Relaxed crystal structures

GeTe (Cmc21), relaxed in r2SCAN+rVV10:
{"group": "Cmc2_1", "cell": {"a": 4.133, "b": 11.943, "c": 4.602}, "sites": [["Ge", "4a", 0, 0.1376, 0.08], ["Te", "4a", 0, 0.3629, -0.0158]]}

GeSe (Cmc21), relaxed in r2SCAN+rVV10:
{"group": "Cmc2_1", "cell": {"a": 3.837, "b": 11.131, "c": 4.468}, "sites": [["Ge", "4a", 0, 0.13, 0.115], ["Se", "4a", 0, 0.3534, -0.0042]]}

SnSe (Cmc21), relaxed in r2SCAN+rVV10:
{"group": "Cmc2_1", "cell": {"a": 4.184, "b": 11.714, "c": 4.435}, "sites": [["Sn", "4a", 0, 0.1217, 0.08], ["Se", "4a", 0, 0.3523, -0.007]]}

SnTe (Cmc21), relaxed in r2SCAN+rVV10:
{"group": "Cmc2_1", "cell": {"a": 4.467, "b": 12.345, "c": 4.68}, "sites": [["Sn", "4a", 0, 0.1253, 0.06], ["Te", "4a", 0, 0.3607, -0.0108]]}

GeSe (Cmc21), relaxed in r2SCAN+rVV10:
{"group": "Cmc2_1", "cell": {"a": 5.628, "b": 5.69, "c": 5.703}, "sites": [["Ge", "4a", 0, 0.2777, 0.05], ["Se", "4a", 0, 0.735, 0.0037]]}

GeTe (Cmc21), relaxed in r2SCAN+rVV10:
{"group": "Cmc2_1", "cell": {"a": 5.954, "b": 5.97, "c": 6.023}, "sites": [["Ge", "4a", 0, 0.2679, 0.035], ["Te", "4a", 0, 0.7492, -0.0077]]}

SnS (Cmc21), relaxed in r2SCAN+rVV10:
{"group": "Cmc2_1", "cell": {"a": 5.802, "b": 5.878, "c": 5.832}, "sites": [["Sn", "4a", 0, 0.262, 0.04], ["S", "4a", 0, 0.7189, 0.0072]]}

GeS (Cmc21), relaxed in r2SCAN+rVV10:
{"group": "Cmc2_1", "cell": {"a": 5.435, "b": 5.511, "c": 5.488}, "sites": [["Ge", "4a", 0, 0.2762, 0.06], ["S", "4a", 0, 0.72, 0.0085]]}
